Relaxed point defects in Cu2BeSnTe4 (I-4)

Each is one defect in a periodic cell, named by the atoms that it adds and removes. Nearby atoms may have rearranged, and its site needn't be the most stable one. Unless it was free, the lattice is the bulk crystal's, which may come from another functional.

Cu in place of one Te atom (Be6Cu13Sn6Te23, charge -2, atomic moments summing to 0.6 μB), relaxed in r2SCAN+rVV10:
48
Lattice="2.9961 -8.9883 -5.937 2.9961 8.9883 -5.937 8.9883 -2.9961 5.937" pbc="T T T"
Cu 5.995 -2.939 -8.932
Sn 8.55 0.408 -8.664
Te 10.495 -1.375 -7.422
Te 7.338 -4.402 -7.291
Te 4.683 -1.43 -7.312
Cu 6.97 1.84 -7.095
Te 5.184 3.809 -6.973
Cu 8.991 -2.886 -5.988
Be 6.053 -5.99 -5.938
Be 5.904 0.166 -5.86
Cu 3.001 2.92 -5.872
Cu 3.009 8.884 -5.904
Be 6.101 5.814 -5.832
Te 4.495 -4.573 -4.669
Te 13.494 -1.38 -4.689
Te 7.503 -1.201 -4.684
Te 10.383 1.356 -4.677
Te 7.467 -7.384 -4.551
Te 10.379 -4.587 -4.613
Te 4.55 7.331 -4.565
Te 4.299 1.238 -4.383
Te 7.661 4.631 -4.42
Cu 2.978 -5.944 -3.26
Cu 8.966 -5.985 -3.016
Sn 6.03 -2.913 -3.003
Sn 11.942 -2.947 -2.987
Cu 8.964 0.06 -2.991
Sn 5.958 2.976 -2.953
Cu 2.839 -0.14 -2.832
Sn 12.155 2.729 -2.809
Te 10.342 -7.398 -1.38
Te 7.62 -4.556 -1.374
Te 10.289 -1.405 -1.356
Te 10.341 4.534 -1.362
Te 4.304 -1.542 -1.277
Te 7.591 1.441 -1.306
Te 1.596 1.459 -1.28
Be 8.903 -8.97 -0.086
Cu 11.988 -5.909 -0.055
Be 8.978 -3 0.008
Cu 5.935 -0.028 0.039
Be 8.967 3.067 -0.02
Cu 6.022 -5.898 0.069
Te 10.467 -4.375 1.335
Te 10.562 1.687 1.301
Te 7.437 -1.638 1.359
Sn 9.015 0.026 2.953
Cu 6.019 -2.899 3.064

Cu in place of one Sn atom (Be6Cu13Sn5Te24, charge -3), relaxed in r2SCAN+rVV10:
48
Lattice="2.9961 -8.9883 -5.937 2.9961 8.9883 -5.937 8.9883 -2.9961 5.937" pbc="T T T"
Cu 6.057 -3.054 -8.881
Cu 5.981 2.994 -8.895
Te 7.449 -4.582 -7.391
Te 4.688 -1.567 -7.289
Te 10.613 -1.576 -7.283
Te 4.637 4.44 -7.257
Te 7.344 1.567 -7.242
Be 6.04 -5.913 -5.999
Cu 8.907 -3.047 -5.969
Cu 3.002 -2.993 -5.942
Be 5.925 0.049 -5.862
Be 11.967 -0.018 -5.933
Cu 3.033 2.936 -5.889
Cu 8.959 3.063 -5.883
Be 6.079 5.943 -5.877
Te 7.553 -7.36 -4.64
Te 4.439 -4.654 -4.585
Te 10.441 -4.657 -4.641
Te 13.518 -1.384 -4.573
Te 7.544 -1.344 -4.595
Te 10.427 1.346 -4.599
Te 4.463 7.333 -4.597
Te 4.579 1.472 -4.483
Te 7.405 4.523 -4.48
Sn 5.984 -8.962 -2.967
Cu 8.993 -5.994 -3
Sn 5.98 -2.973 -2.971
Cu 3.05 0.062 -3.019
Cu 5.986 2.996 -2.967
Cu 8.932 5.929 -3
Sn 11.957 -3.045 -2.933
Cu 8.935 0.053 -2.932
Te 7.534 1.578 -1.469
Te 10.34 -7.455 -1.358
Te 7.638 -4.55 -1.362
Te 10.332 -1.421 -1.354
Te 1.648 1.459 -1.357
Te 10.34 4.523 -1.356
Te 4.332 -1.43 -1.348
Cu 6.061 0.021 -0.075
Be 8.961 2.892 -0.063
Be 8.984 -2.979 -0.009
Cu 0.01 -0.012 -0.013
Te 10.562 -4.308 1.333
Te 7.398 -1.677 1.347
Te 10.572 1.646 1.334
Sn 9.015 -5.992 2.949
Sn 9.001 -0.01 2.915

Cu in place of one Sn atom (Be6Cu13Sn5Te24, charge -2, atomic moments summing to 0.8 μB), relaxed in r2SCAN+rVV10:
48
Lattice="2.9961 -8.9883 -5.937 2.9961 8.9883 -5.937 8.9883 -2.9961 5.937" pbc="T T T"
Cu 6.063 -3.06 -8.882
Cu 5.991 2.998 -8.901
Te 7.469 -4.584 -7.38
Te 4.678 -1.582 -7.296
Te 10.608 -1.576 -7.282
Te 4.644 4.448 -7.268
Te 7.344 1.571 -7.244
Be 6.05 -5.939 -5.995
Cu 8.908 -3.037 -5.96
Cu 3.002 -2.996 -5.938
Be 5.925 0.043 -5.892
Be 11.963 -0.015 -5.939
Cu 3.048 2.951 -5.895
Cu 8.962 3.065 -5.889
Te 7.56 -7.374 -4.625
Te 4.449 -4.659 -4.598
Te 10.431 -4.65 -4.625
Te 13.526 -1.372 -4.58
Te 7.528 -1.344 -4.596
Te 10.416 1.35 -4.591
Te 4.463 7.326 -4.598
Te 4.576 1.457 -4.485
Te 7.412 4.529 -4.477
Sn 5.976 -8.967 -2.962
Cu 8.991 -5.997 -2.991
Sn 5.978 -2.982 -2.971
Sn 11.964 -3.026 -2.952
Cu 3.051 0.06 -3.012
Cu 5.991 2.995 -2.983
Cu 8.93 5.933 -2.994
Cu 8.92 0.048 -2.934
Te 10.34 -7.453 -1.353
Te 7.637 -4.551 -1.361
Te 4.341 -1.431 -1.352
Te 1.646 1.451 -1.357
Te 7.51 1.576 -1.45
Te 10.339 4.531 -1.353
Te 10.333 -1.405 -1.344
Cu 6.067 0.009 -0.063
Be 8.953 2.919 -0.063
Be 3.087 -3.041 0.04
Be 8.983 -2.977 -0.015
Cu 0.01 -0.012 -0.008
Te 10.564 -4.309 1.334
Te 10.565 1.638 1.333
Te 7.4 -1.68 1.354
Sn 9.01 -5.986 2.947
Sn 8.995 -0.013 2.927

Be in place of one Te atom (Be7Cu12Sn6Te23, charge +2), loosely relaxed in r2SCAN+rVV10:
48
Lattice="2.9961 -8.9883 -5.937 2.9961 8.9883 -5.937 8.9883 -2.9961 5.937" pbc="T T T"
Cu 6.004 -2.978 -8.94
Cu 6.086 2.911 -8.79
Sn 8.796 0.295 -8.711
Te 10.586 -1.523 -7.379
Te 7.348 -4.409 -7.292
Te 4.669 -1.552 -7.295
Te 4.663 4.38 -7.28
Be 7.25 1.895 -7.134
Be 6.081 -6.032 -5.961
Cu 9.006 -2.938 -5.97
Cu 3.057 -3.086 -5.912
Be 5.877 -0.028 -5.866
Te 10.412 1.261 -4.651
Te 7.552 -7.411 -4.576
Te 10.4 -4.626 -4.62
Te 7.541 -1.296 -4.635
Te 4.393 1.386 -4.607
Te 7.505 4.576 -4.64
Te 4.481 -4.751 -4.547
Te 13.595 -1.389 -4.536
Te 4.503 7.41 -4.515
Cu 9.017 -6.041 -3.015
Sn 5.984 -2.973 -3.002
Sn 11.958 -3.021 -2.973
Cu 2.986 -0.033 -2.977
Cu 8.979 0.002 -2.961
Cu 8.99 5.941 -2.997
Sn 5.965 2.969 -2.938
Te 10.371 -7.458 -1.359
Te 7.656 -4.568 -1.42
Te 10.324 -1.459 -1.352
Te 1.663 1.443 -1.371
Te 4.335 -1.453 -1.349
Te 7.625 1.429 -1.333
Te 10.361 4.555 -1.338
Be 9.019 -9.052 -0.069
Cu 6.058 -5.948 0.01
Be 2.989 -2.995 -0.008
Be 9.003 -3.03 -0.014
Cu 6 -0.052 -0.019
Cu 0.044 -0.014 0.013
Cu 11.95 0.022 -0.018
Be 8.978 3.016 -0.017
Te 10.571 -4.398 1.308
Te 7.438 -1.684 1.331
Te 10.538 1.671 1.325
Sn 8.971 -6.02 2.911
Sn 9.005 -0.015 2.929

Be in place of one Te atom (Be7Cu12Sn6Te23, charge -2), relaxed in r2SCAN+rVV10:
48
Lattice="2.9961 -8.9883 -5.937 2.9961 8.9883 -5.937 8.9883 -2.9961 5.937" pbc="T T T"
Cu 6.029 -0.026 -11.779
Cu 5.991 -2.929 -8.94
Sn 8.746 0.411 -8.704
Cu 6.253 2.751 -8.633
Te 10.582 -1.507 -7.466
Te 7.336 -4.426 -7.331
Te 4.597 -1.569 -7.267
Te 4.839 4.292 -7.178
Be 7.324 1.499 -6.881
Cu 8.967 -2.899 -6.03
Be 11.91 -0.071 -6.031
Be 5.847 0.162 -6.05
Be 6.064 -6.006 -5.932
Cu 2.989 -3.075 -5.874
Be 6.051 5.958 -5.851
Te 10.224 1.347 -4.918
Te 7.435 -1.204 -4.791
Te 10.373 -4.592 -4.653
Te 7.572 -7.395 -4.624
Te 7.622 4.565 -4.606
Te 4.48 -4.753 -4.506
Te 13.566 -1.331 -4.507
Te 4.31 1.305 -4.53
Te 4.569 7.384 -4.523
Cu 8.955 0.032 -3.112
Cu 9.018 -6.008 -3.014
Sn 6.086 -2.957 -3.048
Sn 11.973 -3.026 -2.998
Sn 11.941 2.738 -2.991
Sn 5.958 2.975 -3.022
Cu 2.946 -0.093 -2.904
Te 10.342 -7.47 -1.356
Te 7.694 -4.553 -1.375
Te 10.323 -1.398 -1.439
Te 7.645 1.447 -1.401
Te 4.383 -1.516 -1.341
Te 1.647 1.428 -1.307
Te 10.414 4.547 -1.319
Cu 5.861 -6.017 -0.306
Be 9.053 -3.001 -0.025
Cu 6.033 -0.041 -0.035
Cu 11.981 0.011 -0.001
Be 8.965 3.061 -0.048
Te 7.484 -1.673 1.319
Te 10.527 1.691 1.311
Te 10.506 -4.418 1.377
Cu 6.066 -3.062 2.941
Sn 9.033 -0.012 2.961

Be in place of one Te atom (Be7Cu12Sn6Te23, charge -4), loosely relaxed in r2SCAN+rVV10:
48
Lattice="2.9961 -8.9883 -5.937 2.9961 8.9883 -5.937 8.9883 -2.9961 5.937" pbc="T T T"
Cu 5.905 -2.917 -8.924
Sn 8.918 0.196 -8.659
Te 10.833 -1.652 -7.581
Te 7.259 -4.423 -7.328
Te 4.604 -1.41 -7.307
Te 4.822 4.366 -7.038
Cu 6.461 2.445 -6.679
Be 8.033 0.981 -6.54
Cu 9.093 -2.971 -6.226
Be 5.911 0.34 -6.112
Cu 3.023 -3.026 -5.952
Be 5.909 -5.964 -5.912
Cu 14.9 -2.886 -5.833
Be 5.945 6.075 -5.762
Te 7.634 -1.057 -5.194
Te 10.149 1.267 -5.067
Te 7.49 -7.383 -4.662
Te 10.368 -4.614 -4.723
Te 4.271 1.292 -4.55
Te 4.331 -4.756 -4.522
Te 13.535 -1.11 -4.524
Te 7.58 4.682 -4.543
Te 4.444 7.483 -4.463
Sn 11.991 -2.942 -3.152
Sn 6.026 -2.845 -3.2
Cu 8.934 0.016 -3.162
Cu 8.941 -5.975 -3.093
Sn 12.042 2.583 -3.108
Sn 5.892 3.015 -3.046
Cu 2.87 -0.115 -2.924
Te 10.276 -1.432 -1.515
Te 7.587 1.426 -1.481
Te 10.3 -7.393 -1.443
Te 7.581 -4.565 -1.437
Te 1.597 1.445 -1.367
Te 10.535 4.436 -1.366
Te 4.254 -1.527 -1.315
Be 8.946 -9.074 -0.178
Cu 5.792 -5.864 -0.177
Be 9.015 -3.065 -0.129
Cu 5.944 -0.026 -0.093
Be 8.949 3.04 -0.125
Cu 11.886 -0.002 -0.031
Te 7.494 -1.654 1.191
Te 10.495 -4.396 1.302
Te 10.473 1.691 1.295
Cu 6.31 -3.146 2.866
Sn 8.956 0.005 2.922

Be in place of one Sn atom (Be7Cu12Sn5Te24, charge -2), relaxed in r2SCAN+rVV10:
48
Lattice="2.9961 -8.9883 -5.937 2.9961 8.9883 -5.937 8.9883 -2.9961 5.937" pbc="T T T"
Cu 6.016 -3.058 -8.893
Te 7.492 -4.616 -7.48
Te 10.628 -1.551 -7.303
Te 4.685 -1.542 -7.267
Te 7.348 1.571 -7.251
Te 4.641 4.432 -7.262
Be 6.071 -5.946 -6.028
Cu 8.934 -3.049 -6.028
Cu 3.01 -2.994 -5.938
Be 11.977 -0.002 -5.936
Cu 3.053 2.948 -5.859
Cu 8.945 3.036 -5.853
Be 5.961 0.064 -5.841
Be 6.042 5.915 -5.846
Te 7.562 -7.362 -4.631
Te 4.474 -4.664 -4.619
Te 10.42 -4.643 -4.633
Te 7.564 -1.373 -4.612
Te 13.524 -1.367 -4.581
Te 10.442 1.351 -4.582
Te 4.443 7.335 -4.592
Te 4.629 1.507 -4.412
Te 7.359 4.466 -4.415
Sn 5.976 -8.962 -2.976
Cu 3.003 -5.987 -2.973
Cu 8.98 -5.984 -2.984
Sn 5.987 -2.986 -2.971
Cu 3.08 0.055 -2.986
Be 5.987 2.991 -2.959
Cu 8.925 5.932 -3.021
Sn 11.964 -3.023 -2.945
Cu 8.94 0.037 -2.94
Te 7.472 1.605 -1.539
Te 10.345 -7.44 -1.356
Te 1.646 1.448 -1.36
Te 10.331 4.544 -1.359
Te 7.619 -4.557 -1.332
Te 4.329 -1.477 -1.317
Te 10.347 -1.418 -1.327
Cu 6.041 0.025 -0.094
Be 8.916 2.931 -0.093
Be 8.988 -2.987 0.001
Cu 0.004 -0.004 -0.005
Te 7.396 -1.661 1.326
Te 10.517 1.646 1.308
Te 10.58 -4.31 1.35
Sn 8.983 -0.014 2.928
Sn 9.02 -5.982 2.966

Sn in place of one Te atom (Be6Cu12Sn7Te23, charge -2), relaxed in r2SCAN+rVV10:
48
Lattice="2.9961 -8.9883 -5.937 2.9961 8.9883 -5.937 8.9883 -2.9961 5.937" pbc="T T T"
Cu 6.016 -0.041 -11.813
Cu 5.991 -2.987 -8.91
Sn 8.861 0.111 -8.755
Te 10.683 -1.578 -7.398
Te 7.324 -4.435 -7.265
Te 4.573 -1.589 -7.285
Te 4.705 4.441 -7.212
Sn 7.247 1.639 -7.108
Cu 8.995 -2.917 -5.984
Be 11.933 -0.054 -5.972
Be 5.834 0.028 -5.958
Be 6.023 -6.035 -5.903
Te 7.491 -1.222 -4.732
Te 10.32 1.362 -4.738
Te 7.541 -7.422 -4.583
Te 4.478 -4.682 -4.568
Te 10.392 -4.617 -4.623
Te 13.563 -1.332 -4.582
Te 7.595 4.645 -4.564
Te 4.514 7.329 -4.551
Te 4.336 1.335 -4.533
Cu 9.004 -6.025 -3.008
Sn 6.117 -2.991 -3.015
Sn 11.988 -2.991 -3.003
Cu 8.971 0.008 -3.04
Sn 11.971 2.863 -2.976
Sn 5.965 3.016 -2.997
Cu 2.988 -5.942 -2.945
Cu 2.977 -0.069 -2.909
Te 10.324 -7.475 -1.35
Te 10.337 -1.407 -1.403
Te 7.631 1.453 -1.384
Te 7.735 -4.562 -1.336
Te 4.397 -1.498 -1.345
Te 1.653 1.407 -1.309
Te 10.387 4.525 -1.335
Cu 5.984 -5.908 -0.076
Cu 11.956 -6.058 0.027
Be 9.071 -3.004 -0.011
Cu 6.023 -0.024 -0.019
Cu 11.975 0.015 0.001
Be 8.962 3.03 -0.025
Be 3.05 -2.992 0.054
Te 7.502 -1.664 1.309
Te 10.512 1.666 1.336
Te 10.556 -4.385 1.382
Cu 6.097 -3.017 2.936
Sn 9.017 -0.02 2.986

Sn in place of one Te atom (Be6Cu12Sn7Te23, charge -1, atomic moments summing to 0.6 μB), loosely relaxed in r2SCAN+rVV10:
48
Lattice="2.9961 -8.9883 -5.937 2.9961 8.9883 -5.937 8.9883 -2.9961 5.937" pbc="T T T"
Cu 6.013 -0.043 -11.821
Cu 5.992 -2.983 -8.91
Sn 8.849 0.131 -8.802
Te 10.637 -1.551 -7.376
Te 7.345 -4.439 -7.287
Te 4.588 -1.583 -7.279
Te 4.696 4.417 -7.239
Sn 7.254 1.658 -7.098
Cu 8.987 -2.938 -5.973
Be 11.948 -0.048 -5.986
Be 6.049 -6.032 -5.929
Be 5.847 0.027 -5.944
Be 6.04 5.977 -5.895
Te 7.478 -1.287 -4.678
Te 10.373 1.362 -4.707
Te 7.56 -7.411 -4.598
Te 4.507 -4.665 -4.591
Te 10.402 -4.618 -4.619
Te 13.551 -1.356 -4.577
Te 7.588 4.644 -4.553
Te 4.509 7.32 -4.573
Te 4.342 1.331 -4.528
Cu 9.008 -6.022 -3.001
Cu 2.99 -5.917 -2.996
Sn 6.067 -2.99 -2.989
Sn 11.982 -3.003 -2.986
Cu 8.977 0.007 -3.04
Sn 11.963 2.903 -2.966
Sn 5.979 2.995 -2.992
Cu 2.957 -0.066 -2.919
Te 10.338 -7.475 -1.354
Te 7.715 -4.542 -1.358
Te 10.345 -1.413 -1.392
Te 7.644 1.443 -1.378
Te 4.381 -1.486 -1.343
Te 1.643 1.419 -1.31
Te 10.376 4.53 -1.329
Cu 6.016 -5.917 -0.057
Cu 11.962 -6.05 0.025
Be 9.048 -2.989 -0.014
Cu 6.028 -0.029 -0.023
Cu 11.98 0.007 0.002
Be 8.968 3.019 -0.017
Te 7.485 -1.664 1.325
Te 10.524 1.662 1.336
Te 10.536 -4.395 1.368
Cu 6.074 -3.004 2.968
Sn 9.018 -0.016 2.972

Sn in place of one Cu atom (Be6Cu11Sn7Te24, charge +3), loosely relaxed in r2SCAN+rVV10:
48
Lattice="2.9961 -8.9883 -5.937 2.9961 8.9883 -5.937 8.9883 -2.9961 5.937" pbc="T T T"
Cu 5.952 -3.036 -8.885
Te 7.356 -4.438 -7.284
Te 4.667 -1.579 -7.26
Te 10.622 -1.571 -7.289
Te 4.631 4.435 -7.257
Te 7.323 1.56 -7.219
Be 6.033 -5.929 -5.855
Cu 3.003 -2.998 -5.933
Cu 8.982 -2.993 -5.934
Be 5.992 -0.03 -5.894
Cu 2.994 2.983 -5.934
Te 7.576 -7.338 -4.613
Te 10.409 -4.652 -4.613
Te 4.429 -4.636 -4.578
Te 7.556 -1.362 -4.586
Te 10.412 1.33 -4.608
Te 4.436 1.351 -4.603
Te 7.53 4.627 -4.609
Te 4.555 7.244 -4.453
Te 13.414 -1.24 -4.421
Cu 8.986 -5.988 -2.971
Sn 6.01 -2.999 -2.97
Cu 3.024 -0.062 -3.02
Cu 8.991 -0.006 -2.971
Sn 5.989 2.982 -2.973
Sn 6.057 -8.861 -2.883
Cu 3.049 -5.964 -2.906
Sn 11.902 -3.113 -2.872
Te 1.788 1.573 -1.516
Te 10.203 4.41 -1.509
Te 4.362 -1.434 -1.359
Te 7.642 1.43 -1.359
Te 10.325 -7.409 -1.322
Te 7.633 -4.562 -1.348
Te 10.335 -1.431 -1.339
Be 8.935 -8.961 -0.064
Be 3.06 -3.019 -0.073
Cu 5.999 -5.989 -0.005
Be 8.98 -2.999 -0.029
Cu 5.997 -0.006 -0.005
Be 8.937 2.934 0.071
Te 10.553 -4.331 1.296
Te 7.415 -1.675 1.303
Te 10.55 1.631 1.329
Sn 9.086 -6.06 2.86
Cu 5.94 -2.956 2.911
Sn 8.867 0.067 2.886
Sn 8.976 -2.987 5.908

Sn in place of one Cu atom (Be6Cu11Sn7Te24, charge +1), loosely relaxed in r2SCAN+rVV10:
48
Lattice="2.9961 -8.9883 -5.937 2.9961 8.9883 -5.937 8.9883 -2.9961 5.937" pbc="T T T"
Sn 5.983 -0.036 -11.745
Cu 5.922 -3.08 -8.849
Te 4.649 -1.536 -7.299
Te 7.364 1.535 -7.31
Te 7.381 -4.425 -7.242
Te 10.692 -1.56 -7.249
Te 4.629 4.442 -7.21
Be 6.023 -0.001 -5.95
Be 6.042 -5.935 -5.886
Cu 3.006 -2.98 -5.944
Cu 9.022 -2.98 -5.929
Te 7.555 -7.348 -4.593
Te 10.437 -4.658 -4.624
Te 4.441 -4.62 -4.596
Te 7.561 -1.35 -4.606
Te 4.463 1.328 -4.626
Te 10.362 1.367 -4.619
Te 7.6 4.567 -4.64
Te 13.286 -1.037 -4.353
Te 4.734 7.015 -4.345
Cu 8.99 -5.976 -2.986
Sn 5.993 -2.966 -2.982
Cu 3.026 -0.053 -3.036
Cu 8.98 0.005 -2.965
Sn 5.981 2.999 -2.99
Sn 6.075 -8.991 -2.923
Cu 3.059 -5.897 -2.89
Sn 11.916 -3.01 -2.935
Te 10.14 4.343 -1.58
Te 1.821 1.637 -1.536
Te 7.633 -4.533 -1.377
Te 4.321 -1.448 -1.352
Te 7.562 1.386 -1.361
Te 10.324 -7.388 -1.331
Te 10.299 -1.446 -1.324
Cu 6.016 -6.006 -0.061
Be 8.906 -8.901 -0.028
Be 3.105 -3.08 -0.032
Be 8.962 -2.999 -0.001
Cu 5.948 -0.031 0.006
Cu 11.964 -0.038 0.018
Be 8.926 2.916 -0.021
Te 10.526 -4.352 1.321
Te 7.417 -1.646 1.329
Te 10.532 1.653 1.304
Sn 9.039 -6.074 2.902
Cu 5.924 -2.944 2.893
Sn 8.917 0.075 2.921

Sn in place of one Cu atom (Be6Cu11Sn7Te24, charge +2, atomic moments summing to 0.7 μB), loosely relaxed in r2SCAN+rVV10:
48
Lattice="2.9961 -8.9883 -5.937 2.9961 8.9883 -5.937 8.9883 -2.9961 5.937" pbc="T T T"
Cu 5.949 -3.054 -8.872
Te 7.381 -4.422 -7.266
Te 4.658 -1.567 -7.276
Te 10.656 -1.565 -7.266
Te 7.346 1.547 -7.259
Te 4.625 4.442 -7.237
Be 6.049 -5.917 -5.869
Cu 3.005 -2.995 -5.935
Cu 9.005 -2.984 -5.929
Be 6.01 -0.02 -5.926
Te 7.57 -7.341 -4.603
Te 10.42 -4.657 -4.616
Te 4.432 -4.636 -4.581
Te 7.557 -1.358 -4.594
Te 4.451 1.336 -4.623
Te 10.393 1.346 -4.611
Te 7.545 4.607 -4.622
Te 13.357 -1.167 -4.385
Te 4.62 7.174 -4.415
Cu 8.989 -5.986 -2.973
Sn 6.001 -2.989 -2.97
Cu 3.032 -0.063 -3.032
Cu 8.989 -0.003 -2.969
Sn 5.983 2.985 -2.981
Sn 6.068 -8.917 -2.9
Cu 3.046 -5.942 -2.894
Sn 11.908 -3.072 -2.896
Te 10.15 4.355 -1.553
Te 1.846 1.638 -1.549
Te 7.632 -4.556 -1.353
Te 7.602 1.402 -1.363
Te 10.327 -7.406 -1.321
Te 4.345 -1.44 -1.35
Te 10.318 -1.441 -1.329
Be 8.928 -8.941 -0.035
Cu 5.999 -5.993 -0.014
Be 3.062 -3.034 -0.047
Be 8.969 -2.999 -0.011
Cu 5.981 -0.016 0.004
Cu 11.972 -0.022 0.009
Be 8.924 2.917 0.028
Te 10.54 -4.343 1.309
Te 7.415 -1.663 1.326
Te 10.54 1.644 1.319
Sn 9.053 -6.062 2.885
Cu 5.923 -2.955 2.905
Sn 8.9 0.07 2.907
Sn 8.98 -2.99 5.915

Sn in place of one Be atom (Be5Cu12Sn7Te24, charge +2), loosely relaxed in r2SCAN+rVV10:
48
Lattice="2.9961 -8.9883 -5.937 2.9961 8.9883 -5.937 8.9883 -2.9961 5.937" pbc="T T T"
Cu 6.024 -3.065 -8.986
Te 4.461 -1.731 -7.495
Te 7.515 1.749 -7.494
Te 7.313 -4.414 -7.263
Te 10.632 -1.569 -7.282
Te 4.648 4.439 -7.292
Cu 9.014 -3.045 -5.975
Sn 5.987 0.012 -5.954
Be 6.001 -6.005 -5.934
Be 11.975 -0.012 -5.937
Be 5.989 5.978 -5.931
Te 7.578 -7.334 -4.623
Te 10.415 -4.676 -4.62
Te 4.456 -4.604 -4.649
Te 13.54 -1.351 -4.619
Te 10.437 1.324 -4.583
Te 7.559 4.637 -4.611
Te 4.429 7.33 -4.617
Te 7.732 -1.493 -4.403
Te 4.265 1.489 -4.369
Sn 6.073 -9.047 -3.06
Cu 2.953 -5.905 -3.064
Sn 11.891 -2.928 -3.062
Cu 8.993 -5.996 -2.978
Sn 11.964 2.992 -2.957
Sn 5.947 -3.063 -2.884
Cu 2.924 -0.07 -2.885
Cu 9.049 0.043 -2.88
Sn 6.063 3.087 -2.887
Te 10.302 -7.465 -1.362
Te 7.688 -4.561 -1.326
Te 10.359 -1.452 -1.287
Te 4.35 -1.446 -1.307
Te 7.644 1.448 -1.317
Te 1.623 1.453 -1.321
Te 10.338 4.561 -1.346
Cu 6.061 -5.972 0.037
Cu 11.897 -6.029 0.003
Be 8.989 -2.998 0.045
Cu 6.01 -0.005 0.001
Cu 11.99 0.035 -0.018
Be 9.004 3.007 -0.007
Cu 11.977 5.987 0.002
Te 7.429 -1.652 1.347
Te 10.517 1.62 1.317
Te 10.533 -4.363 1.36
Cu 5.989 -2.998 2.963
Sn 8.972 -0.011 2.966

Sn in place of one Be atom (Be5Cu12Sn7Te24, charge +1, atomic moments summing to 0.7 μB), loosely relaxed in r2SCAN+rVV10:
48
Lattice="2.9961 -8.9883 -5.937 2.9961 8.9883 -5.937 8.9883 -2.9961 5.937" pbc="T T T"
Cu 5.999 -3.058 -9.002
Te 4.388 -1.761 -7.538
Te 7.581 1.831 -7.535
Te 7.289 -4.398 -7.272
Te 10.606 -1.567 -7.298
Te 4.663 4.457 -7.301
Cu 9.014 -3.064 -5.991
Cu 3.014 3.066 -5.972
Be 5.996 -5.995 -5.938
Cu 14.954 -3.015 -5.914
Sn 6.029 -0.001 -5.943
Be 11.966 -0.036 -5.946
Be 6.001 5.989 -5.929
Te 4.457 -4.587 -4.658
Te 7.586 -7.339 -4.648
Te 10.406 -4.698 -4.649
Te 13.52 -1.357 -4.608
Te 10.448 1.306 -4.574
Te 7.549 4.635 -4.598
Te 4.438 7.334 -4.608
Te 7.832 -1.574 -4.316
Te 4.208 1.536 -4.35
Sn 6.058 -9.006 -3.059
Cu 2.95 -5.896 -3.08
Sn 11.865 -2.948 -3.072
Cu 8.989 -5.997 -2.981
Sn 11.965 2.994 -2.963
Sn 5.98 -3.075 -2.884
Cu 2.907 -0.052 -2.858
Sn 6.016 3.076 -2.898
Cu 9.106 0.034 -2.842
Te 10.283 -7.484 -1.364
Te 7.71 -4.566 -1.298
Te 4.357 -1.454 -1.324
Te 10.399 -1.459 -1.252
Te 7.645 1.449 -1.347
Te 1.592 1.456 -1.291
Te 10.33 4.555 -1.349
Cu 11.872 -6.039 0.003
Be 9.003 -2.988 0.049
Cu 6.022 -0.016 -0.02
Be 8.991 2.997 -0.019
Cu 6.083 -5.964 0.076
Te 7.434 -1.65 1.35
Te 10.505 1.624 1.293
Te 10.538 -4.356 1.372
Cu 5.985 -2.993 2.962
Sn 8.977 -0.006 2.964
